Relaxed structures: P-3m1 Ta2C(0001) on C2/c CaGa4O7(100)

6 cells of Ta2C(0001) on 1 of CaGa4O7(100), with [1-100] along [001]; the film is strained by +4.5% and −2.1% in the plane and −0.6% along its normal. The learned potential PET-MAD placed the film on the substrate, for up to three pairs of terminations. DFT then relaxed up to 6 Å on each side of the interface, with the rest of the substrate held and the rest of the film rigid, and the same atoms of each slab alone.

The interface (18 C, 6 Ca, 24 Ga, 42 O and 36 Ta atoms), relaxed in r2SCAN+rVV10:
126
Lattice="5.6186 0 0 0 9.1174 0 0 0 44.8" pbc="T T F"
O 4.899 3.827 6.681
O 2.088 5.289 6.678
Ga 3.261 4.104 7.347
Ga 0.452 5.013 7.348
Ga 3.526 0.882 7.377
Ga 0.716 8.23 7.374
O 5.291 0.603 7.495
O 5.388 6.773 7.55
O 2.481 8.51 7.496
O 2.583 2.342 7.553
Ca 0.81 2.077 9.014
Ca 3.62 7.039 9.018
O 0.503 4.293 9.11
O 3.313 4.824 9.109
O 2.044 0.62 10.393
O 4.609 2.228 10.385
O 1.799 6.889 10.385
O 4.853 8.497 10.396
Ga 4.151 3.985 10.487
Ga 1.341 5.133 10.487
Ga 3.769 0.753 11.021
Ga 0.96 8.365 11.021
O 2.455 3.979 11.436
O 5.265 5.138 11.436
O 3.735 0.579 12.894
O 0.925 8.538 12.894
Ga 2.346 3.775 13.303
Ga 5.156 5.342 13.303
Ga 2.084 0.574 13.801
Ga 4.893 8.544 13.801
O 1.491 2.276 13.89
O 4.074 3.959 13.888
O 1.265 5.158 13.888
O 4.3 6.841 13.89
O 5.341 0.341 15.33
Ca 5.341 2.686 15.33
Ca 2.531 6.432 15.33
O 2.531 8.776 15.33
O 3.572 2.276 16.77
O 0.989 3.959 16.772
O 3.798 5.158 16.772
O 0.763 6.841 16.77
Ga 2.979 0.574 16.859
Ga 0.17 8.544 16.859
Ga 2.717 3.775 17.358
Ga 5.526 5.342 17.358
O 1.329 0.579 17.766
O 4.138 8.538 17.766
O 2.544 4.05 19.192
O 5.372 5.117 19.198
Ga 1.286 0.802 19.643
Ga 4.086 8.417 19.653
O 3.059 0.767 20.085
Ga 0.908 3.983 20.1
Ga 3.719 5.176 20.071
O 3.241 6.909 20.262
O 0.194 8.562 20.302
O 0.44 2.263 20.354
O 4.146 4.247 21.591
O 1.344 4.929 21.605
Ca 1.508 7.269 21.736
Ca 4.28 1.83 21.818
O 2.975 8.832 22.66
Ga 1.844 4.015 23.117
Ga 4.665 5.223 23.057
O 0.007 0.738 23.437
O 5.448 6.856 23.383
O 2.669 2.436 23.566
O 0.106 3.904 23.841
O 2.946 5.344 23.829
Ga 1.855 0.665 23.856
Ga 4.388 8.404 23.856
Ta 5.616 0.864 25.896
Ta 2.82 2.375 25.863
Ta 0.062 3.893 25.862
Ta 2.84 5.493 25.855
Ta 0.022 6.942 25.888
Ta 2.799 8.467 26.044
C 0.973 2.39 27.119
C 3.782 3.918 27.065
C 0.971 5.422 27.117
C 3.766 0.899 27.15
C 3.805 6.925 27.162
C 0.895 8.471 27.159
Ta 4.712 2.398 28.346
Ta 1.915 3.913 28.323
Ta 4.718 5.411 28.34
Ta 1.886 0.883 28.375
Ta 1.886 6.95 28.374
Ta 4.705 8.471 28.377
Ta 0.12 0.878 30.8
Ta 2.93 2.398 30.8
Ta 0.12 3.918 30.8
Ta 2.93 5.437 30.8
Ta 0.12 6.957 30.8
Ta 2.93 8.476 30.8
C 3.864 0.88 32.04
C 1.054 2.399 32.04
C 3.864 3.919 32.04
C 1.054 5.438 32.04
C 3.864 6.958 32.04
C 1.054 8.478 32.04
Ta 1.989 0.88 33.28
Ta 4.798 2.4 33.28
Ta 1.989 3.919 33.28
Ta 4.798 5.439 33.28
Ta 1.989 6.958 33.28
Ta 4.798 8.478 33.28
Ta 0.129 0.878 35.691
Ta 2.939 2.398 35.691
Ta 0.129 3.918 35.691
Ta 2.939 5.437 35.691
Ta 0.129 6.957 35.691
Ta 2.939 8.476 35.691
C 3.88 0.879 36.914
C 1.071 2.399 36.914
C 3.88 3.918 36.914
C 1.071 5.438 36.914
C 3.88 6.957 36.914
C 1.071 8.477 36.914
Ta 1.998 0.878 38.157
Ta 4.807 2.398 38.157
Ta 1.998 3.918 38.157
Ta 4.807 5.437 38.157
Ta 1.998 6.957 38.157
Ta 4.807 8.476 38.157

The strained slab of P-3m1 Ta2C(0001) alone (18 C and 36 Ta atoms), relaxed in r2SCAN+rVV10:
54
Lattice="5.6186 0 0 0 9.1174 0 0 0 25.6" pbc="T T F"
Ta 5.547 0.868 6.676
Ta 2.737 2.388 6.676
Ta 5.547 3.907 6.676
Ta 2.737 5.427 6.676
Ta 5.547 6.946 6.676
Ta 2.737 8.466 6.676
C 3.67 0.868 7.879
C 0.861 2.388 7.879
C 3.67 3.907 7.879
C 0.861 5.427 7.879
C 3.67 6.946 7.879
C 0.861 8.466 7.879
Ta 1.801 0.868 9.109
Ta 4.611 2.388 9.109
Ta 1.801 3.907 9.109
Ta 4.611 5.427 9.109
Ta 1.801 6.946 9.109
Ta 4.611 8.466 9.109
Ta 0.026 0.868 11.561
Ta 2.835 2.387 11.561
Ta 0.026 3.907 11.561
Ta 2.835 5.427 11.561
Ta 0.026 6.946 11.561
Ta 2.835 8.466 11.561
C 3.769 0.869 12.801
C 0.96 2.389 12.801
C 3.769 3.908 12.801
C 0.96 5.428 12.801
C 3.769 6.947 12.801
C 0.96 8.467 12.801
Ta 1.895 0.87 14.041
Ta 4.704 2.389 14.041
Ta 1.895 3.909 14.041
Ta 4.704 5.428 14.041
Ta 1.895 6.948 14.041
Ta 4.704 8.467 14.041
Ta 0.035 0.868 16.452
Ta 2.844 2.387 16.452
Ta 0.035 3.907 16.452
Ta 2.844 5.427 16.452
Ta 0.035 6.946 16.452
Ta 2.844 8.466 16.452
C 3.785 0.869 17.675
C 0.976 2.388 17.675
C 3.785 3.908 17.675
C 0.976 5.427 17.675
C 3.785 6.947 17.675
C 0.976 8.466 17.675
Ta 1.903 0.868 18.918
Ta 4.713 2.387 18.918
Ta 1.903 3.907 18.918
Ta 4.713 5.427 18.918
Ta 1.903 6.946 18.918
Ta 4.713 8.466 18.918

The interface (18 C, 6 Ca, 24 Ga, 42 O and 36 Ta atoms), relaxed in r2SCAN+rVV10:
126
Lattice="5.6186 0 0 0 9.1174 0 0 0 44.8" pbc="T T F"
O 3.835 8.903 6.6
Ca 4.753 6.83 7.158
O 3.678 4.707 7.331
O 0.182 2.348 7.483
Ga 4.892 0.861 7.687
O 0.648 5.308 7.651
Ga 2.456 8.761 7.897
Ga 5.137 3.899 8.07
Ga 2.317 5.393 8.292
O 2.942 7.108 8.444
O 0.604 8.671 8.358
O 3.365 1.004 8.81
O 4.898 3.959 9.986
O 2.071 4.842 10.043
Ga 0.663 8.317 10.338
Ga 3.474 0.793 10.633
Ga 0.449 5.078 10.93
O 5.458 6.786 10.886
O 5.229 0.526 11.047
Ga 3.323 3.913 11
O 2.338 8.521 11.051
O 2.788 2.259 11.42
Ca 0.849 1.873 12.499
O 0.849 4.217 12.499
O 3.658 4.9 12.499
Ca 3.658 7.244 12.499
O 2.116 0.599 13.942
O 4.699 2.282 13.94
O 1.89 6.835 13.94
O 4.925 8.518 13.942
Ga 4.106 3.985 14.028
Ga 1.296 5.132 14.028
Ga 3.844 0.783 14.527
Ga 1.034 8.334 14.527
O 2.455 3.979 14.935
O 5.265 5.138 14.935
O 3.735 0.579 16.393
O 0.925 8.538 16.393
Ga 2.346 3.775 16.802
Ga 5.156 5.342 16.802
Ga 2.084 0.574 17.3
Ga 4.893 8.544 17.3
O 1.491 2.276 17.389
O 4.074 3.959 17.387
O 1.265 5.158 17.387
O 4.3 6.841 17.389
O 5.341 0.341 18.829
Ca 5.341 2.686 18.829
Ca 2.531 6.432 18.829
O 2.531 8.776 18.829
O 3.801 5.065 20.058
O 0.998 3.949 20.205
O 3.519 2.237 20.295
O 0.759 6.786 20.317
Ga 0.293 8.584 20.337
Ga 3.026 0.499 20.435
Ga 5.453 5.274 20.707
Ga 2.718 3.771 20.826
O 4.336 8.62 21.364
O 1.639 9.041 21.472
O 2.577 4.628 22.521
O 0.725 2.201 22.592
O 5.434 5.238 22.617
Ca 1.475 7.003 22.697
Ga 0.987 3.858 23.138
Ga 4.199 8.645 23.234
O 3.385 7.075 23.809
Ga 3.939 5.189 23.904
O 0.298 8.53 23.869
O 3.111 0.79 23.951
Ga 1.208 1.107 23.971
O 1.238 3.966 24.962
Ta 3.221 0.935 26.044
Ta 3.184 6.99 26.045
Ta 0.319 8.447 26.073
Ta 0.317 2.461 26.205
Ta 3.148 3.945 26.175
Ta 0.39 5.457 26.21
C 2.215 8.503 27.271
C 5.019 0.87 27.352
C 2.216 2.4 27.355
C 5.023 3.976 27.407
C 2.239 5.485 27.37
C 5.002 7.005 27.369
Ta 1.279 0.877 28.538
Ta 4.067 8.508 28.544
Ta 4.089 2.423 28.592
Ta 1.283 3.941 28.612
Ta 4.084 5.484 28.581
Ta 1.284 6.998 28.576
Ta 3.05 0.914 31.022
Ta 0.24 2.434 31.022
Ta 3.05 3.953 31.022
Ta 0.24 5.473 31.022
Ta 3.05 6.993 31.022
Ta 0.24 8.512 31.022
C 4.925 0.915 32.262
C 2.116 2.435 32.262
C 4.925 3.955 32.262
C 2.116 5.474 32.262
C 4.925 6.994 32.262
C 2.116 8.513 32.262
Ta 1.181 0.916 33.502
Ta 3.99 2.435 33.502
Ta 1.181 3.955 33.502
Ta 3.99 5.475 33.502
Ta 1.181 6.994 33.502
Ta 3.99 8.514 33.502
Ta 3.041 0.914 35.913
Ta 0.232 2.434 35.913
Ta 3.041 3.953 35.913
Ta 0.232 5.473 35.913
Ta 3.041 6.992 35.913
Ta 0.232 8.512 35.913
C 4.909 0.915 37.136
C 2.1 2.434 37.136
C 4.909 3.954 37.136
C 2.1 5.474 37.136
C 4.909 6.993 37.136
C 2.1 8.513 37.136
Ta 1.172 0.914 38.379
Ta 3.982 2.434 38.379
Ta 1.172 3.953 38.379
Ta 3.982 5.473 38.379
Ta 1.172 6.992 38.379
Ta 3.982 8.512 38.379

The interface (18 C, 6 Ca, 24 Ga, 42 O and 36 Ta atoms), relaxed in r2SCAN+rVV10:
126
Lattice="5.6186 0 0 0 9.1174 0 0 0 46.08" pbc="T T F"
O 0.359 2.425 7.076
O 3.305 3.755 7.305
O 3.194 6.719 7.31
O 0.503 5.357 7.378
Ga 5.423 0.906 7.612
Ga 5.05 3.954 7.587
Ga 2.259 5.162 7.621
Ga 2.644 8.156 8.066
O 0.818 8.608 8.133
O 3.706 0.561 8.151
O 4.979 3.868 9.602
O 2.172 5.159 9.612
Ga 3.534 0.886 10.01
Ga 0.611 8.246 9.986
O 2.492 8.408 10.183
Ga 3.33 4.003 10.433
Ga 0.511 5.066 10.406
O 5.244 0.56 10.583
O 2.678 2.291 10.672
O 5.484 6.773 10.65
Ca 0.849 1.873 12.012
O 0.849 4.217 12.012
O 3.658 4.9 12.012
Ca 3.658 7.244 12.012
O 2.116 0.599 13.455
O 4.699 2.282 13.452
Ga 4.106 3.985 13.541
Ga 1.296 5.132 13.541
O 1.89 6.835 13.452
O 4.925 8.518 13.455
Ga 3.844 0.783 14.04
Ga 1.034 8.334 14.04
O 2.455 3.979 14.448
O 5.265 5.138 14.448
O 3.735 0.579 15.906
O 0.925 8.538 15.906
Ga 2.346 3.775 16.314
Ga 5.156 5.342 16.314
Ga 2.084 0.574 16.813
Ga 4.893 8.544 16.813
O 1.491 2.276 16.902
O 4.074 3.959 16.9
O 1.265 5.158 16.9
O 4.3 6.841 16.902
O 5.341 0.341 18.342
Ca 5.341 2.686 18.342
Ca 2.531 6.432 18.342
O 2.531 8.776 18.342
Ga 2.911 0.64 19.82
Ga 0.106 8.484 19.813
O 3.632 2.273 19.921
O 3.953 5.127 19.903
O 0.843 6.857 19.895
O 1.157 3.984 20.021
O 1.181 0.699 20.582
Ga 0.035 5.33 20.612
O 4.014 8.45 20.592
Ga 2.882 3.817 20.671
Ga 0.949 1.036 22.367
O 5.613 5.631 22.448
Ga 3.777 8.194 22.393
O 3.239 3.719 22.526
O 2.471 0.243 22.992
O 3.102 6.652 22.981
O 0.406 2.597 23.079
O 5.264 9.015 23.066
Ga 4.072 5.149 23.328
Ca 1.077 7.273 23.472
Ca 3.907 1.877 23.694
Ga 1.155 2.832 24.749
O 4.248 5.201 25.295
O 1.46 6.63 25.523
Ta 2.433 5.159 26.687
Ta 5.269 6.657 26.706
Ta 5.169 0.574 26.793
Ta 2.424 2.11 26.786
Ta 5.108 3.663 26.765
Ta 2.353 8.157 26.769
C 1.432 0.585 27.967
C 4.282 2.106 28.004
C 1.432 3.639 27.962
C 4.254 5.187 28.011
C 4.258 8.171 27.971
C 1.471 6.66 28.061
Ta 3.32 0.591 29.217
Ta 0.512 2.117 29.209
Ta 3.3 3.636 29.218
Ta 0.512 5.144 29.223
Ta 3.328 6.691 29.233
Ta 0.499 8.198 29.23
Ta 5.095 0.592 31.656
Ta 2.286 2.112 31.656
Ta 5.095 3.631 31.656
Ta 2.286 5.151 31.656
Ta 5.095 6.67 31.656
Ta 2.286 8.19 31.656
C 1.352 0.593 32.896
C 4.161 2.113 32.896
C 1.352 3.633 32.896
C 4.161 5.152 32.896
C 1.352 6.672 32.896
C 4.161 8.191 32.896
Ta 3.226 0.594 34.136
Ta 0.417 2.113 34.136
Ta 3.226 3.633 34.136
Ta 0.417 5.152 34.136
Ta 3.226 6.672 34.136
Ta 0.417 8.192 34.136
Ta 5.086 0.592 36.547
Ta 2.277 2.112 36.547
Ta 5.086 3.631 36.547
Ta 2.277 5.151 36.547
Ta 5.086 6.67 36.547
Ta 2.277 8.19 36.547
C 1.336 0.593 37.77
C 4.145 2.112 37.77
C 1.336 3.632 37.77
C 4.145 5.152 37.77
C 1.336 6.671 37.77
C 4.145 8.191 37.77
Ta 3.218 0.592 39.013
Ta 0.408 2.112 39.013
Ta 3.218 3.631 39.013
Ta 0.408 5.151 39.013
Ta 3.218 6.67 39.013
Ta 0.408 8.19 39.013
